Relaxed structures: P-3m1 Tm2O2S(0001) on P21 Te2O5(10-1)

7 cells of Tm2O2S(0001) on 2 of Te2O5(10-1), with [1-540] along [010]; the film is strained by −2.1% and −4.5% in the plane and +2.7% along its normal. The learned potential PET-MAD placed the film on the substrate, for up to three pairs of terminations. DFT then relaxed up to 6 Å on each side of the interface, with the rest of the substrate held and the rest of the film rigid, and the same atoms of each slab alone.

The interface (122 O, 21 S, 32 Te and 42 Tm atoms), relaxed in r2SCAN+rVV10:
217
Lattice="-9.3615 0 0 -4.6808 -8.3112 0 0 0 53.76" pbc="T T F"
O -10.282 -6.954 7.091
O -5.601 -6.954 7.091
O -6.053 -1.431 7.603
O -1.373 -1.431 7.603
Te -9.463 -2.913 8.2
Te -4.783 -2.913 8.2
Te -9.876 -8.155 8.345
Te -5.196 -8.155 8.345
O -8.536 -1.233 8.645
O -3.856 -1.233 8.645
O -7.769 -3.708 8.849
O -3.088 -3.708 8.849
O -13.225 -6.954 9.171
O -8.544 -6.954 9.171
O -10.889 -8.264 9.951
O -6.208 -8.264 9.951
O -10.103 -3.033 10.047
O -5.422 -3.033 10.047
O -11.181 -5.562 10.143
O -6.5 -5.562 10.143
Te -7.087 -3.803 10.704
Te -2.406 -3.803 10.704
Te -12.19 -7.09 10.784
Te -7.51 -7.09 10.784
O -8.379 -0.31 11.427
O -3.698 -0.31 11.427
O -8.619 -5.717 11.643
O -3.938 -5.717 11.643
O -10.991 -7.137 12.336
O -6.311 -7.137 12.336
O -10.682 -4.25 12.488
O -6.001 -4.25 12.488
Te -9.866 -5.773 13.208
Te -5.186 -5.773 13.208
Te -9.352 -0.771 13.178
Te -4.672 -0.771 13.178
O -8.923 -7.326 13.805
O -4.242 -7.326 13.805
O -7.709 -1.413 13.8
O -3.029 -1.413 13.8
O -8.651 -4.667 14.175
O -3.97 -4.667 14.175
O -10.992 -6.002 14.753
O -6.311 -6.002 14.753
O -6.583 -3.343 15.122
O -1.902 -3.343 15.122
O -5.369 -0.944 15.128
O -0.688 -0.944 15.128
Te -7.526 -4.896 15.72
Te -2.845 -4.896 15.72
Te -7.012 -1.586 15.749
Te -2.331 -1.586 15.749
O -8.377 -6.415 16.371
O -3.696 -6.415 16.371
O -8.637 -3.568 16.619
O -3.957 -3.568 16.619
O -10.978 -4.968 17.238
O -6.297 -4.968 17.238
O -6.036 -2.12 17.486
O -1.356 -2.12 17.486
Te -9.352 -6.949 18.107
Te -4.672 -6.949 18.107
Te -9.866 -3.639 18.136
Te -5.186 -3.639 18.136
O -12.39 -7.591 18.728
O -7.709 -7.591 18.728
O -8.923 -5.192 18.734
O -4.242 -5.192 18.734
O -8.651 -2.533 19.103
O -3.97 -2.533 19.103
O -10.992 -3.868 19.681
O -6.311 -3.868 19.681
O -10.05 -7.122 20.057
O -5.369 -7.122 20.057
O -6.583 -1.209 20.051
O -1.902 -1.209 20.051
Te -7.526 -2.762 20.648
Te -2.845 -2.762 20.648
Te -11.693 -7.764 20.678
Te -7.012 -7.764 20.678
O -8.397 -4.309 21.229
O -3.647 -4.317 21.285
O -4.02 -1.416 21.415
O -8.655 -1.485 21.595
O -6.327 -2.823 22.214
O -1.692 -2.787 22.222
O -10.737 -8.277 22.425
O -5.921 -8.247 22.453
Te -9.568 -4.854 22.788
Te -4.81 -4.817 22.987
Te -5.105 -1.476 23.003
Te -9.888 -1.506 23.178
O -7.971 -5.718 23.365
O -4.182 -3.087 23.561
O -3.283 -5.749 23.677
O -9.076 -3.219 23.656
O -3.77 -0.348 23.753
O -8.471 -0.69 24.177
O -5.949 -1.536 24.677
O -10.256 -5.281 24.757
O -5.655 -4.848 24.803
O -1.585 -1.546 24.783
O -6.473 -7.249 25.253
Te -7.407 -5.493 25.296
Te -11.879 -5.695 25.55
Te -3.057 -0.385 25.555
Te -7.455 -1.237 25.738
O -11.769 -7.582 25.859
O -8.884 -7.239 26.04
O -7.733 -3.047 25.992
O -3.807 -1.954 26.104
O -8.68 -0.918 27.101
O -6.314 -1.276 27.393
O -2.864 -0.225 27.639
O -10.758 -5.994 27.65
O -7.303 -5.099 27.715
O -3.916 -3.925 27.915
O -4.606 -7.062 27.964
O -10.112 -2.75 27.969
Tm -8.682 -6.647 28.246
Tm -8.057 -3.016 28.207
Tm -4.392 -1.901 28.2
Tm -12.01 -7.714 28.321
Tm -0.974 -0.623 28.487
Tm -5.335 -5.304 28.657
Tm -11.336 -4.202 28.726
S -9.914 -8.165 30.134
S -6.634 -6.991 30.327
S -9.204 -4.638 30.286
S -5.962 -3.284 30.26
S -2.588 -2.139 30.341
S -8.487 -1.043 30.292
S -12.616 -5.821 30.411
Tm -4.58 -7.355 32.187
Tm -10.589 -6.163 32.171
Tm -7.251 -4.979 32.165
Tm -3.91 -3.78 32.174
Tm -9.917 -2.607 32.163
Tm -6.572 -1.415 32.174
Tm -3.238 -0.222 32.174
O -11.902 -7.763 32.777
O -8.576 -6.57 32.783
O -5.233 -5.375 32.778
O -11.24 -4.191 32.775
O -7.899 -3.005 32.777
O -4.562 -1.811 32.781
O -1.214 -0.645 32.779
O -4.588 -7.341 34.455
O -10.606 -6.154 34.455
O -7.263 -4.966 34.455
O -3.919 -3.779 34.455
O -9.937 -2.592 34.455
O -6.594 -1.404 34.455
O -3.251 -0.217 34.455
Tm -11.926 -7.747 35.07
Tm -8.582 -6.56 35.07
Tm -5.239 -5.373 35.07
Tm -11.257 -4.185 35.07
Tm -7.914 -2.998 35.07
Tm -4.57 -1.811 35.07
Tm -1.227 -0.624 35.07
S -9.921 -8.143 36.943
S -6.578 -6.956 36.943
S -12.596 -5.769 36.943
S -9.252 -4.581 36.943
S -5.909 -3.394 36.943
S -2.566 -2.207 36.943
S -8.584 -1.02 36.943
Tm -4.573 -7.35 38.817
Tm -10.591 -6.162 38.817
Tm -7.248 -4.975 38.817
Tm -3.904 -3.788 38.817
Tm -9.922 -2.6 38.817
Tm -6.579 -1.413 38.817
Tm -3.235 -0.226 38.817
O -11.912 -7.756 39.432
O -8.568 -6.569 39.432
O -5.225 -5.381 39.432
O -11.243 -4.194 39.432
O -7.9 -3.007 39.432
O -4.556 -1.819 39.432
O -1.213 -0.632 39.432
O -4.588 -7.341 41.104
O -10.606 -6.154 41.104
O -7.263 -4.966 41.104
O -3.919 -3.779 41.104
O -9.937 -2.592 41.104
O -6.594 -1.404 41.104
O -3.251 -0.217 41.104
Tm -11.928 -7.748 41.774
Tm -8.584 -6.561 41.774
Tm -5.241 -5.374 41.774
Tm -11.259 -4.186 41.774
Tm -7.916 -2.999 41.774
Tm -4.572 -1.812 41.774
Tm -1.229 -0.624 41.774
S -9.919 -8.143 43.688
S -6.575 -6.956 43.688
S -12.593 -5.769 43.688
S -9.25 -4.581 43.688
S -5.907 -3.394 43.688
S -2.563 -2.207 43.688
S -8.581 -1.019 43.688
Tm -4.57 -7.35 45.615
Tm -10.588 -6.163 45.615
Tm -7.245 -4.976 45.615
Tm -3.902 -3.788 45.615
Tm -9.92 -2.601 45.615
Tm -6.576 -1.414 45.615
Tm -3.233 -0.226 45.615
O -11.911 -7.755 46.298
O -8.567 -6.567 46.298
O -5.224 -5.38 46.298
O -11.242 -4.193 46.298
O -7.899 -3.005 46.298
O -4.555 -1.818 46.298
O -1.212 -0.631 46.298

The strained slab of P-3m1 Tm2O2S(0001) alone (42 O, 21 S and 42 Tm atoms), relaxed in r2SCAN+rVV10:
105
Lattice="-9.3615 0 0 -4.6808 -8.3112 0 0 0 32" pbc="T T F"
O -4.585 -7.318 6.876
O -10.603 -6.13 6.876
O -7.26 -4.943 6.876
O -3.917 -3.756 6.876
O -9.935 -2.568 6.876
O -6.591 -1.381 6.876
O -3.248 -0.194 6.876
Tm -11.928 -7.721 7.517
Tm -8.585 -6.534 7.517
Tm -5.241 -5.346 7.517
Tm -11.26 -4.159 7.517
Tm -7.916 -2.972 7.517
Tm -4.573 -1.784 7.517
Tm -1.229 -0.597 7.517
S -9.922 -8.117 9.384
S -6.579 -6.929 9.384
S -3.235 -5.742 9.384
S -9.254 -4.555 9.384
S -5.91 -3.367 9.384
S -2.567 -2.18 9.384
S -8.585 -0.993 9.384
Tm -4.574 -7.324 11.256
Tm -10.592 -6.137 11.256
Tm -7.248 -4.949 11.256
Tm -3.905 -3.762 11.256
Tm -9.923 -2.575 11.256
Tm -6.58 -1.388 11.256
Tm -3.236 -0.2 11.256
O -11.913 -7.73 11.863
O -8.57 -6.543 11.863
O -5.226 -5.355 11.863
O -11.245 -4.168 11.863
O -7.901 -2.981 11.863
O -4.558 -1.793 11.863
O -1.214 -0.606 11.863
O -4.588 -7.315 13.543
O -10.606 -6.128 13.543
O -7.263 -4.941 13.543
O -3.92 -3.753 13.543
O -9.938 -2.566 13.543
O -6.594 -1.379 13.543
O -3.251 -0.191 13.543
Tm -11.926 -7.722 14.158
Tm -8.582 -6.535 14.158
Tm -5.239 -5.347 14.158
Tm -11.257 -4.16 14.158
Tm -7.914 -2.973 14.158
Tm -4.57 -1.785 14.158
Tm -1.227 -0.598 14.158
S -9.921 -8.118 16.032
S -6.578 -6.93 16.032
S -3.234 -5.743 16.032
S -9.253 -4.556 16.032
S -5.909 -3.369 16.032
S -2.566 -2.181 16.032
S -8.584 -0.994 16.032
Tm -4.573 -7.324 17.905
Tm -10.591 -6.137 17.905
Tm -7.248 -4.95 17.905
Tm -3.904 -3.762 17.905
Tm -9.922 -2.575 17.905
Tm -6.579 -1.388 17.905
Tm -3.236 -0.2 17.905
O -11.912 -7.73 18.521
O -8.569 -6.543 18.521
O -5.225 -5.356 18.521
O -11.243 -4.168 18.521
O -7.9 -2.981 18.521
O -4.556 -1.794 18.521
O -1.213 -0.606 18.521
O -4.588 -7.315 20.192
O -10.606 -6.128 20.192
O -7.263 -4.941 20.192
O -3.92 -3.753 20.192
O -9.938 -2.566 20.192
O -6.594 -1.379 20.192
O -3.251 -0.191 20.192
Tm -11.928 -7.723 20.862
Tm -8.585 -6.535 20.862
Tm -5.241 -5.348 20.862
Tm -11.259 -4.161 20.862
Tm -7.916 -2.973 20.862
Tm -4.572 -1.786 20.862
Tm -1.229 -0.599 20.862
S -9.919 -8.118 22.776
S -6.575 -6.93 22.776
S -12.594 -5.743 22.776
S -9.25 -4.556 22.776
S -5.907 -3.368 22.776
S -2.563 -2.181 22.776
S -8.582 -0.994 22.776
Tm -4.571 -7.325 24.703
Tm -10.589 -6.137 24.703
Tm -7.245 -4.95 24.703
Tm -3.902 -3.763 24.703
Tm -9.92 -2.575 24.703
Tm -6.577 -1.388 24.703
Tm -3.233 -0.201 24.703
O -11.911 -7.729 25.386
O -8.568 -6.542 25.386
O -5.224 -5.354 25.386
O -11.242 -4.167 25.386
O -7.899 -2.98 25.386
O -4.556 -1.792 25.386
O -1.212 -0.605 25.386
